Relaxed structures: Pa-3 RuS2(100) on Fm-3m LiF(100)

1 cell of RuS2(100) on 4 of LiF(100), with [001] along [011]; the film is strained by −0.1% and −0.1% in the plane and +0.1% along its normal. The learned potential PET-MAD placed the film on the substrate, for up to three pairs of terminations. DFT then relaxed up to 6 Å on each side of the interface, with the rest of the substrate held and the rest of the film rigid, and the same atoms of each slab alone.

The interface (36 F, 36 Li, 16 Ru and 32 S atoms), relaxed in r2SCAN+rVV10:
120
Lattice="5.6093 0 0 0 5.6093 0 0 0 53.76" pbc="T T F"
F 1.407 1.402 7.124
F 4.212 1.402 7.124
F 1.407 4.207 7.124
F 4.212 4.207 7.124
Li 0.002 2.803 7.206
Li 2.806 2.803 7.206
Li 0.002 5.607 7.206
Li 2.806 5.607 7.206
Li 1.407 1.404 9.14
Li 4.211 1.404 9.14
Li 1.407 4.209 9.14
Li 4.211 4.209 9.14
F 0.003 0 9.15
F 2.807 0 9.15
F 0.003 2.804 9.15
F 2.807 2.804 9.15
Li 0 0 11.139
Li 2.805 0 11.139
F 1.402 1.402 11.139
F 4.207 1.402 11.139
Li 0 2.805 11.139
Li 2.805 2.805 11.139
F 1.402 4.207 11.139
F 4.207 4.207 11.139
F 0 0 13.123
F 2.805 0 13.123
Li 1.402 1.402 13.123
Li 4.207 1.402 13.123
F 0 2.805 13.123
F 2.805 2.805 13.123
Li 1.402 4.207 13.123
Li 4.207 4.207 13.123
Li 0 0 15.106
Li 2.805 0 15.106
F 1.402 1.402 15.106
F 4.207 1.402 15.106
Li 0 2.805 15.106
Li 2.805 2.805 15.106
F 1.402 4.207 15.106
F 4.207 4.207 15.106
F 0 0 17.089
F 2.805 0 17.089
Li 1.402 1.402 17.089
Li 4.207 1.402 17.089
F 0 2.805 17.089
F 2.805 2.805 17.089
Li 1.402 4.207 17.089
Li 4.207 4.207 17.089
Li 0.003 0.002 19.07
Li 2.807 0.002 19.079
F 1.405 1.402 19.074
F 4.21 1.402 19.074
Li 0.003 2.802 19.079
Li 2.808 2.802 19.07
F 1.405 4.207 19.079
F 4.21 4.207 19.079
F 0.007 0.009 21.053
F 2.811 0.01 21.067
Li 1.409 1.403 21.072
Li 4.214 1.401 21.072
F 0.006 2.794 21.067
F 2.811 2.795 21.053
Li 1.408 4.206 21.065
Li 4.213 4.207 21.065
Li 2.818 2.811 22.963
F 1.408 4.208 23.024
F 4.214 4.204 23.024
Li 0.013 5.602 22.962
F 1.419 1.405 23.118
F 4.222 1.397 23.118
Li 0.005 2.81 23.079
Li 2.81 5.601 23.079
S 0.166 3.41 25.796
S 2.972 4.965 25.796
Ru 2.277 2.818 26.486
Ru 5.082 5.557 26.488
S 1.687 0.608 26.997
S 4.49 2.157 26.998
S 1.739 3.417 28.55
S 4.543 4.957 28.551
Ru 5.181 2.785 29.192
Ru 2.375 5.589 29.192
S 0.205 0.617 29.834
S 3.011 2.148 29.833
S 0.213 3.412 31.372
S 3.013 4.958 31.369
Ru 2.386 2.787 32
Ru 5.189 5.588 32.002
S 1.757 0.612 32.63
S 4.56 2.156 32.632
S 1.758 3.416 34.183
S 4.558 4.96 34.182
Ru 5.194 2.783 34.814
Ru 2.384 5.587 34.814
S 0.209 0.607 35.445
S 3.017 2.152 35.443
S 0.213 3.412 36.998
S 3.013 4.958 36.995
Ru 2.386 2.787 37.626
Ru 5.189 5.588 37.628
S 1.757 0.612 38.256
S 4.56 2.156 38.259
S 1.758 3.416 39.81
S 4.558 4.96 39.809
Ru 5.194 2.783 40.44
Ru 2.384 5.587 40.441
S 0.209 0.607 41.072
S 3.017 2.152 41.07
S 0.214 3.421 42.613
S 3.02 4.947 42.611
Ru 2.386 2.769 43.252
Ru 5.191 5.598 43.254
S 1.739 0.598 43.898
S 4.541 2.159 43.899
S 1.675 3.407 45.459
S 4.477 4.956 45.461
Ru 2.271 0.005 45.973
Ru 5.078 2.745 45.971
S 0.141 0.604 46.674
S 2.945 2.15 46.672

The strained slab of Pa-3 RuS2(100) alone (16 Ru and 32 S atoms), relaxed in r2SCAN+rVV10:
48
Lattice="5.6093 0 0 0 5.6093 0 0 0 34.56" pbc="T T F"
S 0.194 3.414 6.841
S 2.999 4.959 6.841
Ru 2.303 2.822 7.543
Ru 5.108 5.552 7.543
S 1.712 0.608 8.052
S 4.516 2.156 8.052
S 1.761 3.416 9.606
S 4.565 4.958 9.606
Ru 5.205 2.786 10.25
Ru 2.399 5.588 10.249
S 0.227 0.616 10.892
S 3.033 2.149 10.892
S 0.232 3.413 12.431
S 3.032 4.958 12.428
Ru 2.404 2.787 13.059
Ru 5.207 5.589 13.061
S 1.776 0.613 13.689
S 4.579 2.157 13.691
S 1.777 3.416 15.242
S 4.576 4.961 15.242
Ru 5.213 2.784 15.873
Ru 2.403 5.588 15.873
S 0.228 0.608 16.504
S 3.036 2.152 16.503
S 0.232 3.413 18.057
S 3.032 4.958 18.054
Ru 2.404 2.787 18.685
Ru 5.207 5.589 18.687
S 1.776 0.613 19.316
S 4.579 2.157 19.318
S 1.777 3.416 20.869
S 4.576 4.961 20.868
Ru 5.213 2.784 21.5
Ru 2.403 5.588 21.5
S 0.228 0.608 22.131
S 3.036 2.152 22.129
S 0.233 3.421 23.672
S 3.038 4.947 23.67
Ru 2.404 2.77 24.311
Ru 5.209 5.598 24.313
S 1.757 0.598 24.958
S 4.559 2.16 24.958
S 1.693 3.408 26.518
S 4.496 4.957 26.52
Ru 2.289 0.005 27.032
Ru 5.097 2.745 27.031
S 0.159 0.605 27.733
S 2.963 2.151 27.732
